Relaxed point defects in In4Ga2O9 (Cmcm)

Each is one defect in a periodic cell, named by the atoms that it adds and removes. Nearby atoms may have rearranged, and its site needn't be the most stable one. Unless it was free, the lattice is the bulk crystal's, which may come from another functional.

One interstitial In atom (Ga12In25O54, charge +1), loosely relaxed in r2SCAN:
91
Lattice="-10.1207 0 0 -5.0604 -8.767 0 0 0 12.2764" pbc="T T T"
In -11.797 -8.744 0.027
In -8.455 -8.735 0.01
In -13.455 -5.84 0.03
In -6.79 -5.83 0.044
In -10.12 -5.862 0.084
In -5.055 -2.911 0.09
O -5.059 -6.905 0.91
O -10.119 -3.857 1.005
O -6.804 -3.874 1.023
O -3.302 -3.877 1.018
O -8.298 -1.039 1.046
O -5.056 -0.949 1.023
O -11.83 -6.814 1.099
O -8.423 -6.813 1.1
O -1.806 -0.929 1.058
In -10.142 -1.809 1.447
O -5.059 -3.078 2.947
In -5.058 -6.867 3.004
O -10.128 -6.071 3.042
O -6.849 -5.757 3.039
Ga -6.76 -3.878 3.044
Ga -3.356 -3.868 3.04
O -11.91 -8.669 3.117
Ga -11.841 -6.808 3.105
Ga -8.412 -6.798 3.105
O -13.394 -5.749 3.058
O -8.372 -2.832 3.106
O -1.745 -2.801 3.069
In -5.064 -0.986 3.108
O -10.109 -0.295 3.062
O -8.349 -8.658 3.159
In -10.127 -4.049 3.202
Ga -8.311 -0.964 3.32
Ga -1.808 -0.93 3.319
O -6.74 -3.851 5.036
O -3.364 -3.839 5.032
O -5.064 -6.862 5.094
O -11.805 -6.786 5.106
O -8.436 -6.766 5.107
O -10.126 -3.897 5.244
O -5.067 -0.973 5.2
O -8.417 -0.941 5.19
O -1.697 -0.938 5.188
In -6.756 -5.811 6.089
In -3.361 -5.814 6.07
In -8.39 -2.92 6.147
In -11.813 -8.734 6.22
In -8.429 -8.729 6.197
In -5.058 -8.729 6.193
In -5.058 -2.914 6.166
In -1.726 -2.916 6.16
In -10.12 -5.823 6.251
O -5.05 -4.879 7.076
O -10.117 -1.927 7.143
O -13.523 -7.757 7.205
O -10.115 -7.773 7.151
O -6.723 -7.758 7.2
O -11.856 -4.821 7.208
O -8.388 -4.81 7.209
O -6.776 -1.962 7.213
O -3.342 -1.952 7.21
Ga -13.448 -7.752 9.142
Ga -6.798 -7.74 9.133
O -10.115 -5.68 9.077
O -5.056 -2.789 9.105
O -6.858 -0.06 9.123
O -3.259 -0.06 9.139
In -10.119 -7.77 9.25
O -13.376 -5.892 9.193
O -6.86 -5.878 9.17
Ga -11.807 -4.888 9.167
Ga -8.429 -4.873 9.172
In -5.054 -4.86 9.2
In -10.12 -1.936 9.188
Ga -6.71 -1.928 9.172
Ga -3.405 -1.926 9.168
O -5.067 -8.571 9.378
O -8.3 -2.978 9.403
O -1.82 -2.989 9.395
O -6.908 -7.697 11.139
O -13.354 -7.734 11.152
O -11.762 -4.984 11.177
O -8.474 -4.966 11.184
O -6.613 -1.876 11.161
O -3.493 -1.876 11.164
O -10.129 -7.757 11.316
O -5.058 -4.857 11.315
O -10.136 -1.894 11.361
In -5.083 -8.506 11.729
In -8.231 -2.994 11.906
In -1.885 -3.014 11.88

O in place of one Ga atom (Ga11In24O55, charge +1, atomic moments summing to 1.7 μB), loosely relaxed in r2SCAN:
90
Lattice="-10.1207 0 0 -5.0604 -8.767 0 0 0 12.2764" pbc="T T T"
In -5.051 -2.941 0.021
In -6.747 -5.843 0.137
In -1.724 -2.935 0.104
In -6.777 -0.107 0.22
O -4.969 -6.825 0.977
O -10.092 -3.949 0.975
O -8.57 -1.092 1.02
O -4.949 -1.01 0.973
O -8.477 -6.831 1.073
O -3.386 -4.016 1.072
O -6.771 -3.86 1.073
O -1.709 -0.932 1.054
O -11.566 -6.621 1.217
O -11.435 -6.62 2.59
O -6.918 -0.11 2.641
O -6.841 -5.799 2.948
O -1.864 -2.839 2.943
Ga -8.367 -6.871 3.036
O -10.223 -6.033 3.049
In -4.988 -6.845 3.073
Ga -6.749 -3.911 3.08
Ga -3.415 -3.898 3.105
In -10.182 -3.846 3.054
O -5.08 -3.052 3.063
Ga -8.457 -1.011 3.055
In -5.107 -0.961 3.092
Ga -1.703 -0.974 3.063
O -10.132 -0.17 3.077
O -8.329 -8.716 3.155
O -8.342 -2.892 3.176
O -3.358 -5.69 3.495
O -8.474 -6.744 5.016
O -10.181 -3.921 5.13
O -6.734 -3.946 5.07
O -3.364 -3.723 5.133
O -1.687 -1.005 5.074
O -8.399 -0.931 5.07
O -11.78 -6.89 5.236
O -5.174 -6.866 5.172
O -5.129 -0.939 5.183
In -3.408 -5.792 5.921
In -8.411 -2.92 6.01
In -8.422 -8.757 6.057
In -0.014 -0.009 6.121
In -6.789 -5.853 6.208
In -10.104 -5.814 6.19
In -5.075 -2.894 6.166
In -1.734 -2.897 6.25
In -6.803 -0.055 6.313
O -5.028 -4.869 7.096
O -10.087 -1.949 7.113
O -10.095 -7.764 7.15
O -6.801 -7.842 7.217
O -13.533 -7.736 7.198
O -11.848 -4.931 7.188
O -8.454 -4.824 7.192
O -6.788 -2.023 7.216
O -3.404 -1.862 7.244
O -6.867 -5.918 9.091
O -1.816 -3.022 9.098
O -6.877 -0.084 9.091
Ga -13.478 -7.787 9.198
In -10.127 -7.805 9.247
Ga -6.749 -7.785 9.222
Ga -11.81 -4.89 9.178
Ga -8.407 -4.855 9.173
In -5.063 -4.865 9.175
O -5.064 -2.773 9.212
Ga -6.749 -1.96 9.244
Ga -3.373 -1.951 9.228
In -10.127 -1.948 9.198
O -5.041 -8.599 9.281
O -13.374 -5.926 9.348
O -10.101 -5.691 9.262
O -8.312 -2.99 9.299
O -3.251 -0.066 9.378
O -6.729 -7.731 11.238
O -11.788 -4.879 11.225
O -8.325 -4.886 11.186
O -3.339 -2.028 11.218
O -6.723 -1.92 11.232
O -13.354 -7.82 11.314
O -5.125 -4.858 11.271
O -10.185 -1.981 11.275
O -10.215 -7.788 11.353
In -10.013 -5.787 12.082
In -3.396 -5.819 12.103
In -8.409 -2.936 12.189
In -3.341 -0.014 12.192
In -0.006 -0.012 12.252

O in place of one Ga atom (Ga11In24O55, charge -1), loosely relaxed in r2SCAN:
90
Lattice="-10.1207 0 0 -5.0604 -8.767 0 0 0 12.2764" pbc="T T T"
In -8.433 -8.725 0.041
In -6.801 -5.822 0.132
In -1.747 -2.893 0.084
In -6.841 -0.038 0.331
O -5.032 -6.848 0.939
O -10.144 -3.947 0.962
O -3.459 -3.879 1.029
O -8.651 -1.054 1.009
O -4.987 -0.996 0.991
O -1.681 -0.914 1.045
O -8.516 -6.766 1.077
O -11.978 -6.543 1.121
O -6.751 -3.844 1.071
O -12.005 -6.096 2.504
O -6.941 -0.094 2.644
O -6.741 -5.801 2.945
O -13.342 -5.733 2.942
O -1.819 -2.85 2.932
O -8.292 -8.692 3.035
In -4.978 -6.931 3.035
Ga -3.412 -3.803 3.032
Ga -8.323 -6.819 3.121
In -10.167 -3.988 3.064
Ga -6.749 -3.908 3.073
O -5.091 -3.001 3.147
O -8.348 -2.922 3.082
Ga -8.432 -1.055 3.053
Ga -1.702 -0.991 3.083
In -5.12 -0.849 3.109
O -10.121 -0.223 3.175
O -9.814 -5.914 3.519
O -3.354 -3.929 5.023
O -8.185 -6.961 5.148
O -5.008 -6.825 5.123
O -6.758 -3.967 5.072
O -8.356 -0.996 5.076
O -1.712 -1.045 5.088
O -10.183 -3.816 5.181
O -5.06 -0.947 5.187
O -11.848 -6.926 5.258
In -10.078 -5.925 5.828
In -5.062 -2.941 6.029
In -10.091 -0.04 6.044
In -13.418 -5.893 6.146
In -8.41 -2.948 6.114
In -6.729 -5.89 6.243
In -1.723 -2.957 6.223
In -3.309 -0.042 6.225
In -6.762 -0.001 6.278
O -5.014 -4.865 7.1
O -10.096 -1.921 7.137
O -10.026 -7.767 7.173
O -11.817 -4.883 7.238
O -8.488 -4.9 7.159
O -6.726 -2.007 7.208
O -3.415 -1.99 7.219
O -6.635 -7.889 7.269
O -13.598 -7.837 7.286
O -6.887 -5.92 9.084
Ga -8.445 -4.871 9.15
O -6.861 -0.076 9.111
Ga -13.488 -7.81 9.239
Ga -6.744 -7.796 9.234
Ga -11.826 -4.855 9.176
In -5.087 -4.857 9.175
O -8.302 -3.001 9.207
O -1.829 -2.978 9.151
In -10.126 -1.949 9.197
Ga -6.754 -1.943 9.227
Ga -3.385 -1.944 9.236
O -3.257 -0.068 9.244
In -10.131 -7.778 9.259
O -13.398 -5.923 9.303
O -5.073 -2.769 9.299
O -10.129 -5.679 9.356
O -5.053 -8.618 9.476
O -6.825 -7.713 11.229
O -8.366 -4.852 11.191
O -11.855 -4.81 11.193
O -6.791 -1.881 11.244
O -3.362 -1.927 11.218
O -13.372 -7.794 11.286
O -5.168 -4.847 11.262
O -10.184 -2.016 11.263
O -10.256 -7.771 11.387
In -10.104 -5.771 12.111
In -3.442 -5.78 12.091
In -0.033 0 12.13
In -5.095 -2.873 12.212
In -8.437 -2.927 12.253

O in place of one Ga atom (Ga11In24O55, charge -3), loosely relaxed in r2SCAN:
90
Lattice="-10.1207 0 0 -5.0604 -8.767 0 0 0 12.2764" pbc="T T T"
In -8.404 -8.727 0.023
In -8.429 -2.94 0.015
In -1.727 -2.883 0.006
In -13.439 -5.82 0.142
In -6.771 -5.832 0.081
In -11.87 -8.745 0.322
O -11.706 -6.742 0.843
O -10.158 -3.948 0.928
O -5.114 -6.913 0.963
O -3.403 -3.723 1.035
O -8.617 -1.051 1.008
O -4.983 -0.984 0.986
O -1.657 -0.9 1.01
O -8.453 -6.772 1.066
O -6.733 -3.859 1.064
O -3.475 -5.757 2.504
O -6.951 -0.137 2.727
O -8.295 -8.684 3.037
O -6.769 -5.79 3.01
In -10.328 -4.094 3.011
O -1.818 -2.732 3.021
Ga -8.442 -1.109 3.046
In -5.019 -6.933 3.087
Ga -8.344 -6.811 3.08
Ga -6.774 -3.904 3.068
Ga -3.379 -3.78 3.078
O -8.422 -2.989 3.052
O -5.099 -3.012 3.147
In -5.118 -0.868 3.107
Ga -1.688 -0.933 3.061
O -12.378 -5.322 3.231
O -10.106 -0.223 3.203
O -9.859 -5.984 3.515
O -8.188 -6.959 5.145
O -6.773 -3.952 5.08
O -10.207 -3.852 5.149
O -3.426 -3.882 5.102
O -8.374 -1.048 5.082
O -1.708 -0.997 5.125
O -4.992 -6.817 5.167
O -5.057 -0.944 5.197
O -11.886 -6.966 5.325
In -10.102 -5.947 5.78
In -8.441 -2.983 6.097
In -5.087 -2.935 6.067
In -10.087 -0.047 6.056
In -13.422 -5.884 6.214
In -6.731 -5.88 6.233
In -1.738 -2.956 6.186
In -3.302 -0.031 6.24
In -6.779 -0.04 6.278
O -10.024 -7.76 7.145
O -10.102 -1.956 7.119
O -11.791 -4.864 7.229
O -8.487 -4.912 7.166
O -5.039 -4.871 7.15
O -6.732 -2.021 7.218
O -3.424 -1.987 7.222
O -13.603 -7.899 7.293
O -6.623 -7.841 7.257
O -6.866 -5.906 9.13
O -1.816 -2.97 9.125
O -6.84 -0.09 9.108
O -3.212 -0.08 9.127
In -10.093 -7.784 9.203
Ga -6.726 -7.795 9.214
O -13.363 -5.955 9.161
Ga -11.825 -4.853 9.19
Ga -8.437 -4.877 9.162
In -5.037 -4.893 9.246
O -8.287 -3.009 9.196
In -10.111 -1.97 9.179
Ga -6.737 -1.955 9.247
Ga -3.374 -1.942 9.212
Ga -13.485 -7.833 9.262
O -5.061 -2.799 9.304
O -5.064 -8.658 9.399
O -10.125 -5.674 9.351
O -13.452 -7.817 11.226
O -6.797 -7.725 11.179
O -8.374 -4.859 11.197
O -11.905 -4.771 11.152
O -10.143 -2.015 11.245
O -6.774 -1.901 11.247
O -3.348 -1.895 11.169
O -10.056 -7.847 11.25
O -5.039 -4.896 11.337
In -5.071 -8.765 12.11
In -10.137 -5.841 12.096
In -5.059 -2.872 12.212

O in place of one Ga atom (Ga11In24O55, charge +2, atomic moments summing to 2.6 μB), loosely relaxed in r2SCAN:
90
Lattice="-10.1207 0 0 -5.0604 -8.767 0 0 0 12.2764" pbc="T T T"
In -5.037 -2.934 0.018
In -6.735 -5.837 0.134
In -1.707 -2.915 0.106
In -6.734 -0.086 0.076
O -4.948 -6.813 0.988
O -10.091 -3.935 0.975
O -4.968 -0.979 0.958
O -8.467 -6.816 1.076
O -3.373 -3.997 1.077
O -6.761 -3.86 1.08
O -8.491 -1.07 1.055
O -1.685 -0.919 1.058
O -11.562 -6.682 1.176
O -11.425 -6.711 2.557
O -7.058 -0.242 2.553
Ga -8.361 -6.877 3.032
O -10.253 -6.061 3.023
O -6.822 -5.81 2.964
O -1.87 -2.827 2.961
In -5.145 -0.978 3.05
O -8.362 -8.728 3.137
In -4.954 -6.831 3.083
In -10.222 -3.888 3.059
Ga -6.764 -3.922 3.085
Ga -3.411 -3.892 3.095
O -5.087 -3.065 3.069
Ga -1.723 -0.966 3.069
O -10.152 -0.16 3.08
O -8.382 -2.934 3.176
Ga -8.549 -1.077 3.202
O -13.368 -5.71 3.424
O -8.482 -6.743 5.003
O -10.199 -3.92 5.138
O -6.751 -3.934 5.073
O -3.377 -3.781 5.119
O -1.699 -0.994 5.075
O -8.422 -0.947 5.114
O -5.175 -0.925 5.134
O -11.803 -6.881 5.233
O -5.123 -6.846 5.174
In -8.442 -8.755 6.03
In -3.4 -5.798 6.034
In -8.428 -2.942 6.062
In -5.081 -2.898 6.134
In -5.098 -8.764 6.153
In -6.788 -5.852 6.183
In -10.116 -5.808 6.19
In -1.746 -2.897 6.235
In -6.808 -0.059 6.326
O -10.111 -7.769 7.122
O -5.055 -4.857 7.109
O -10.104 -1.946 7.124
O -6.811 -7.823 7.195
O -13.526 -7.747 7.214
O -11.849 -4.904 7.209
O -8.453 -4.841 7.19
O -6.778 -2.02 7.219
O -3.42 -1.871 7.216
O -6.864 -5.915 9.109
O -1.801 -2.994 9.143
O -6.867 -0.08 9.125
Ga -13.474 -7.78 9.206
In -10.112 -7.793 9.219
Ga -6.748 -7.775 9.205
O -10.102 -5.684 9.249
Ga -11.807 -4.871 9.197
Ga -8.405 -4.858 9.171
In -5.063 -4.857 9.189
O -5.049 -2.763 9.242
Ga -6.74 -1.962 9.232
In -10.114 -1.933 9.219
Ga -3.365 -1.94 9.227
O -5.043 -8.59 9.272
O -13.369 -5.918 9.338
O -8.309 -2.991 9.288
O -3.24 -0.063 9.336
O -6.726 -7.723 11.238
O -11.779 -4.865 11.231
O -8.319 -4.884 11.188
O -3.323 -2 11.235
O -6.722 -1.934 11.227
O -13.368 -7.813 11.308
O -10.179 -7.772 11.322
O -5.109 -4.854 11.285
O -10.109 -1.934 11.325
In -10.005 -5.778 12.09
In -3.378 -5.805 12.12
In -8.385 -8.765 12.203
In -8.379 -2.96 12.199
In -5.066 -8.735 12.254

O in place of one Ga atom (Ga11In24O55, charge -2, atomic moments summing to 0.9 μB), loosely relaxed in r2SCAN:
90
Lattice="-10.1207 0 0 -5.0604 -8.767 0 0 0 12.2764" pbc="T T T"
In -8.414 -8.736 0.017
In -1.74 -2.903 0.034
In -6.771 -5.836 0.086
In -11.88 -8.731 0.319
O -11.79 -6.692 0.853
O -5.018 -6.863 0.972
O -10.16 -3.944 0.952
O -8.608 -1.055 1.001
O -4.998 -0.981 0.991
O -1.678 -0.933 1.035
O -8.444 -6.788 1.078
O -6.746 -3.87 1.064
O -3.444 -3.836 1.051
O -6.979 -0.068 2.704
O -12.185 -5.876 3.037
O -6.739 -5.79 3.003
O -3.399 -5.589 3.012
In -10.253 -4.054 3.043
Ga -3.472 -3.689 3.049
O -1.842 -2.823 3
Ga -8.439 -1.08 3.04
O -8.29 -8.699 3.05
In -5.007 -6.948 3.062
Ga -8.317 -6.822 3.091
Ga -6.783 -3.901 3.066
O -8.406 -2.956 3.061
O -5.157 -2.934 3.139
Ga -1.7 -0.984 3.081
In -5.147 -0.789 3.104
O -10.123 -0.238 3.159
O -9.821 -5.959 3.506
O -8.185 -6.961 5.135
O -4.996 -6.837 5.147
O -6.764 -3.951 5.073
O -3.387 -3.881 5.052
O -8.369 -1.017 5.075
O -1.699 -1.023 5.102
O -10.187 -3.839 5.166
O -5.064 -0.932 5.186
O -11.87 -6.91 5.297
In -10.073 -5.928 5.808
In -5.076 -2.925 6.048
In -8.42 -2.961 6.111
In -10.086 -0.047 6.064
In -13.433 -5.883 6.214
In -6.728 -5.883 6.218
In -1.73 -2.951 6.202
In -3.303 -0.034 6.22
In -6.77 -0.01 6.261
O -10.026 -7.759 7.142
O -5.036 -4.862 7.122
O -10.094 -1.945 7.126
O -11.813 -4.859 7.227
O -8.476 -4.912 7.158
O -6.729 -2.004 7.208
O -3.425 -1.979 7.209
O -13.586 -7.871 7.279
O -6.635 -7.853 7.251
O -6.879 -5.919 9.128
O -1.823 -2.959 9.12
O -6.844 -0.083 9.108
Ga -13.491 -7.831 9.244
In -10.104 -7.775 9.21
Ga -6.729 -7.802 9.22
O -13.381 -5.942 9.204
Ga -8.444 -4.88 9.163
In -5.065 -4.878 9.211
Ga -11.828 -4.845 9.175
O -8.285 -3.012 9.196
In -10.113 -1.969 9.19
Ga -6.739 -1.946 9.243
Ga -3.38 -1.942 9.221
O -3.224 -0.078 9.181
O -10.132 -5.671 9.316
O -5.063 -2.788 9.286
O -5.066 -8.653 9.38
O -11.877 -4.757 11.142
O -13.455 -7.839 11.213
O -6.773 -7.736 11.214
O -8.392 -4.874 11.202
O -6.776 -1.901 11.245
O -3.363 -1.926 11.198
O -10.092 -7.825 11.278
O -5.082 -4.881 11.3
O -10.162 -2.015 11.256
In -10.139 -5.836 12.14
In -0.012 -0.012 12.144
In -13.459 -5.833 12.214
In -5.082 -2.876 12.219
In -8.434 -2.942 12.266

O in place of one In atom (Ga12In23O55, charge +1, atomic moments summing to 1.7 μB), loosely relaxed in r2SCAN:
90
Lattice="-10.1207 0 0 -5.0604 -8.767 0 0 0 12.2764" pbc="T T T"
In -13.472 -5.866 0.009
In -3.366 -0.02 -0.001
In -10.132 -5.857 0.075
In -5.073 -2.955 0.069
In -10.14 -0.081 0.281
O -5.119 -6.787 0.971
O -10.151 -3.883 0.98
O -1.815 -1.075 1.046
O -8.315 -1.024 1.034
O -5.089 -0.973 0.98
O -11.861 -6.84 1.119
O -8.413 -6.822 1.058
O -6.772 -3.969 1.055
O -3.347 -3.968 1.126
O -10.132 -0.251 2.742
O -10.131 -6 3.011
O -5.101 -3.061 3.015
O -8.316 -8.692 3.08
Ga -11.773 -6.892 3.085
Ga -8.407 -6.816 3.05
O -3.443 -5.904 3.098
In -10.125 -3.882 3.065
Ga -6.766 -3.928 3.053
Ga -3.435 -3.85 3.102
O -8.302 -2.848 3.08
Ga -8.466 -0.976 3.057
In -5.059 -0.974 3.072
Ga -1.683 -0.95 3.065
O -11.944 -8.73 3.184
O -1.852 -2.849 3.175
O -6.927 -5.747 3.361
O -4.589 -6.655 3.493
O -4.762 -6.714 4.841
O -8.53 -6.842 5.086
O -11.826 -6.743 5.061
O -3.398 -3.936 5.075
O -6.729 -3.784 5.108
O -8.515 -0.939 5.075
O -1.635 -0.909 5.07
O -10.103 -3.902 5.151
O -5.036 -0.991 5.166
In -6.841 -5.784 5.927
In -11.846 -8.751 6.046
In -1.699 -2.893 6.043
In -8.396 -8.748 6.136
In -10.115 -5.825 6.183
In -8.416 -2.895 6.158
In -5.067 -2.905 6.214
In -10.113 -0.037 6.233
In -13.372 -5.783 6.287
O -10.164 -7.803 7.116
O -6.681 -7.665 7.074
O -5.102 -4.968 7.05
O -13.494 -7.761 7.155
O -8.398 -4.866 7.184
O -11.758 -4.782 7.224
O -10.143 -1.977 7.152
O -6.78 -1.872 7.202
O -3.32 -1.948 7.176
O -5.058 -2.796 9.047
O -5.063 -8.605 9.073
O -13.357 -5.91 9.133
O -10.12 -5.704 9.147
O -3.21 -0.066 9.136
Ga -13.515 -7.779 9.241
In -10.122 -7.8 9.198
Ga -6.723 -7.78 9.234
Ga -11.788 -4.86 9.237
Ga -8.442 -4.871 9.184
In -5.077 -4.887 9.171
O -8.31 -2.999 9.191
Ga -3.37 -1.96 9.194
In -10.119 -1.938 9.249
Ga -6.748 -1.947 9.196
O -6.886 -5.928 9.286
O -1.81 -2.994 9.3
O -6.904 -0.057 9.286
O -6.711 -7.852 11.243
O -13.571 -7.795 11.248
O -11.815 -4.927 11.228
O -8.491 -4.878 11.201
O -6.706 -2.01 11.181
O -3.449 -1.983 11.193
O -10.124 -7.78 11.292
O -5.042 -4.88 11.282
O -10.12 -1.915 11.33
In -6.82 -5.855 12.195
In -1.742 -2.95 12.216
In -6.78 -0.029 12.194
In -8.402 -2.947 12.258

O in place of one In atom (Ga12In23O55, charge -1), loosely relaxed in r2SCAN:
90
Lattice="-10.1207 0 0 -5.0604 -8.767 0 0 0 12.2764" pbc="T T T"
In -10.098 -5.853 0.096
In -5.055 -2.948 0.067
In -10.102 -0.067 0.355
O -11.821 -6.844 1.044
O -10.114 -3.888 0.996
O -3.347 -3.933 1.037
O -8.284 -1.032 1.026
O -5.062 -0.96 0.953
O -1.822 -1.048 1.041
O -8.396 -6.819 1.074
O -6.755 -3.965 1.056
O -4.827 -6.658 1.204
O -4.664 -6.388 2.628
O -10.137 -0.363 2.723
Ga -11.835 -6.89 3.038
O -10.182 -6.009 2.997
O -13.479 -5.821 2.956
Ga -3.422 -3.869 3.048
O -5.089 -3.059 2.957
O -11.947 -8.735 3.114
O -8.325 -8.705 3.075
Ga -8.46 -6.83 3.091
In -10.102 -3.895 3.085
Ga -6.764 -3.919 3.084
O -1.835 -2.883 3.086
O -8.298 -2.841 3.081
Ga -8.472 -0.979 3.101
In -5.066 -0.976 3.054
Ga -1.69 -0.978 3.081
O -7.114 -5.665 3.377
O -11.855 -6.782 5.031
O -3.398 -3.912 5.029
O -8.583 -6.894 5.113
O -6.71 -3.752 5.112
O -8.488 -0.957 5.088
O -1.684 -0.982 5.067
O -5.05 -6.863 5.218
O -10.122 -3.911 5.174
O -5.073 -0.992 5.16
In -6.783 -5.84 5.805
In -11.866 -8.751 6.084
In -3.418 -5.868 6.099
In -1.727 -2.923 6.091
In -3.359 -0.007 6.136
In -5.087 -8.723 6.175
In -10.143 -5.847 6.203
In -8.408 -2.903 6.162
In -5.07 -2.902 6.222
O -10.18 -7.826 7.148
O -5.072 -4.848 7.127
O -10.139 -1.939 7.137
O -6.82 -7.805 7.219
O -11.865 -4.87 7.182
O -8.372 -4.889 7.156
O -6.775 -1.881 7.245
O -3.353 -1.938 7.216
O -13.431 -7.804 7.262
O -10.112 -5.697 9.099
O -5.063 -8.605 9.171
Ga -13.497 -7.794 9.237
In -10.115 -7.796 9.216
Ga -6.733 -7.789 9.182
Ga -11.794 -4.865 9.171
Ga -8.424 -4.88 9.167
In -5.07 -4.881 9.191
O -8.312 -3.007 9.21
O -1.797 -2.995 9.231
O -5.054 -2.778 9.152
Ga -6.743 -1.953 9.221
Ga -3.367 -1.956 9.229
In -10.114 -1.926 9.241
O -13.352 -5.915 9.285
O -6.88 -5.937 9.305
O -3.221 -0.07 9.333
O -6.876 -0.072 9.394
O -11.724 -4.869 11.192
O -8.466 -4.881 11.2
O -6.706 -2.029 11.2
O -3.399 -1.997 11.201
O -13.578 -7.797 11.281
O -10.094 -7.757 11.298
O -5.052 -4.899 11.292
O -10.109 -1.915 11.337
O -6.604 -7.787 11.363
In -13.387 -5.828 12.148
In -6.792 -5.835 12.235
In -1.708 -2.927 12.247
In -6.77 -0.023 12.178
In -3.33 -0.003 12.244
In -8.391 -2.943 12.264

O in place of one In atom (Ga12In23O55, charge -3), loosely relaxed in r2SCAN:
90
Lattice="-10.1207 0 0 -5.0604 -8.767 0 0 0 12.2764" pbc="T T T"
In -5.059 -2.93 0.004
In -8.409 -8.752 0.057
In -10.111 -5.817 0.072
In -8.39 -2.923 0.06
In -10.125 -0.068 0.092
In -13.425 -5.825 0.322
O -11.701 -6.905 1.036
O -6.744 -3.929 1.018
O -10.146 -3.84 0.994
O -3.373 -3.79 1.016
O -1.809 -1.075 1.035
O -8.296 -0.997 1.027
O -5.084 -0.977 0.976
O -8.409 -6.769 1.055
O -5.182 -6.343 1.154
O -5.19 -7.663 1.812
O -13.212 -5.718 2.822
O -8.35 -8.647 3.016
Ga -6.68 -3.986 3.034
O -5.058 -3.081 3.049
O -10.118 -1.283 3.03
Ga -8.35 -0.982 3.048
Ga -1.764 -0.974 3.046
O -11.894 -8.65 3.137
Ga -11.768 -6.753 3.107
Ga -8.44 -6.747 3.074
O -10.106 -5.858 3.053
Ga -3.438 -3.988 3.128
In -10.123 -3.588 3.071
O -8.118 -2.859 3.063
In -5.062 -0.991 3.083
O -2.007 -2.847 3.263
O -6.995 -5.714 3.416
O -8.552 -6.88 5.128
O -11.795 -6.772 5.109
O -3.453 -3.954 5.146
O -8.393 -0.939 5.102
O -1.741 -0.88 5.094
O -4.98 -6.861 5.187
O -10.102 -3.851 5.158
O -6.699 -3.779 5.171
O -5.041 -0.989 5.19
In -6.734 -5.855 5.792
In -1.744 -2.895 5.988
In -11.83 -8.733 6.1
In -5.057 -8.72 6.108
In -8.41 -8.74 6.209
In -13.51 -5.876 6.174
In -10.126 -5.802 6.158
In -8.386 -2.888 6.155
In -5.065 -2.917 6.249
O -10.144 -1.911 7.1
O -10.161 -7.792 7.167
O -6.763 -7.751 7.232
O -8.404 -4.872 7.175
O -5.1 -4.881 7.171
O -11.814 -4.823 7.204
O -3.331 -1.953 7.22
O -13.431 -7.824 7.287
O -6.756 -1.859 7.267
O -5.055 -8.6 9.232
In -10.116 -7.777 9.226
Ga -6.743 -7.773 9.192
O -13.346 -5.907 9.199
O -10.12 -5.681 9.182
Ga -11.804 -4.862 9.228
Ga -8.435 -4.857 9.161
In -5.057 -4.873 9.222
O -8.315 -2.983 9.17
O -5.055 -2.754 9.155
In -10.119 -1.923 9.185
Ga -6.747 -1.931 9.227
Ga -3.366 -1.935 9.215
O -3.239 -0.059 9.196
Ga -13.497 -7.764 9.278
O -6.897 -5.91 9.343
O -1.798 -2.988 9.289
O -6.879 -0.046 9.412
O -6.719 -7.824 11.247
O -11.801 -4.902 11.246
O -8.489 -4.826 11.2
O -6.736 -1.995 11.191
O -3.408 -1.911 11.169
O -10.062 -7.769 11.292
O -13.574 -7.726 11.315
O -5.025 -4.849 11.278
O -10.099 -1.937 11.284
In -11.824 -8.759 12.181
In -6.803 -5.822 12.156
In -1.741 -2.927 12.188

O in place of one In atom (Ga12In23O55, charge +2, atomic moments summing to 2.6 μB), loosely relaxed in r2SCAN:
90
Lattice="-10.1207 0 0 -5.0604 -8.767 0 0 0 12.2764" pbc="T T T"
In -13.476 -5.843 0.012
In -10.133 -5.847 0.026
In -8.415 -2.934 0.004
In -5.078 -2.936 0.025
In -3.364 -0.005 0.012
In -0.028 -0.032 0.013
O -5.117 -6.82 0.951
O -10.141 -3.892 0.986
O -6.76 -3.935 1.049
O -5.083 -0.981 0.985
O -11.858 -6.813 1.121
O -8.428 -6.821 1.052
O -3.375 -3.951 1.125
O -8.453 -0.965 1.076
O -1.704 -0.996 1.074
Ga -8.404 -6.827 3.037
Ga -6.751 -3.957 3.047
O -10.135 -0.338 3.006
O -11.928 -8.731 3.112
O -8.336 -8.703 3.071
Ga -11.76 -6.893 3.084
O -10.12 -6.008 3.052
O -3.416 -5.891 3.101
In -10.121 -3.897 3.066
Ga -3.444 -3.861 3.098
O -5.104 -3.07 3.062
O -8.287 -2.879 3.065
O -1.857 -2.878 3.114
Ga -8.39 -1.028 3.075
In -5.064 -0.991 3.074
Ga -1.762 -1.005 3.065
O -6.888 -5.787 3.248
O -4.548 -6.66 3.476
O -4.774 -6.676 4.817
O -11.833 -6.778 5.056
O -8.472 -6.833 5.08
O -10.114 -3.891 5.147
O -6.75 -3.85 5.094
O -3.381 -3.934 5.071
O -8.496 -0.938 5.062
O -1.639 -0.928 5.052
O -5.053 -0.979 5.163
In -6.842 -5.787 6.037
In -11.838 -8.756 6.101
In -8.406 -8.753 6.131
In -10.111 -5.832 6.144
In -1.702 -2.91 6.09
In -8.414 -2.918 6.157
In -5.069 -2.914 6.159
In -10.111 -0.05 6.215
In -13.367 -5.781 6.278
O -13.526 -7.76 7.146
O -10.144 -7.786 7.116
O -6.67 -7.705 7.083
O -5.081 -4.944 7.057
O -10.132 -1.972 7.137
O -8.435 -4.867 7.198
O -11.748 -4.814 7.223
O -6.772 -1.906 7.188
O -3.342 -1.947 7.168
O -5.065 -8.619 9.143
O -13.363 -5.909 9.148
O -5.064 -2.766 9.139
O -3.22 -0.059 9.14
Ga -13.516 -7.776 9.22
In -10.125 -7.79 9.21
Ga -6.731 -7.774 9.196
O -6.88 -5.919 9.22
O -10.125 -5.698 9.211
Ga -11.796 -4.86 9.242
Ga -8.443 -4.87 9.201
In -5.072 -4.867 9.18
O -8.303 -2.997 9.191
O -1.826 -2.994 9.247
In -10.124 -1.963 9.226
Ga -6.761 -1.934 9.202
Ga -3.369 -1.942 9.2
O -6.906 -0.052 9.219
O -13.537 -7.78 11.233
O -6.746 -7.815 11.21
O -11.827 -4.893 11.236
O -8.464 -4.867 11.21
O -6.757 -1.951 11.216
O -3.399 -1.954 11.226
O -10.144 -7.791 11.305
O -5.05 -4.875 11.284
O -10.129 -1.95 11.304
In -6.813 -5.838 12.232
In -1.733 -2.939 12.273
In -6.791 -0.006 12.273
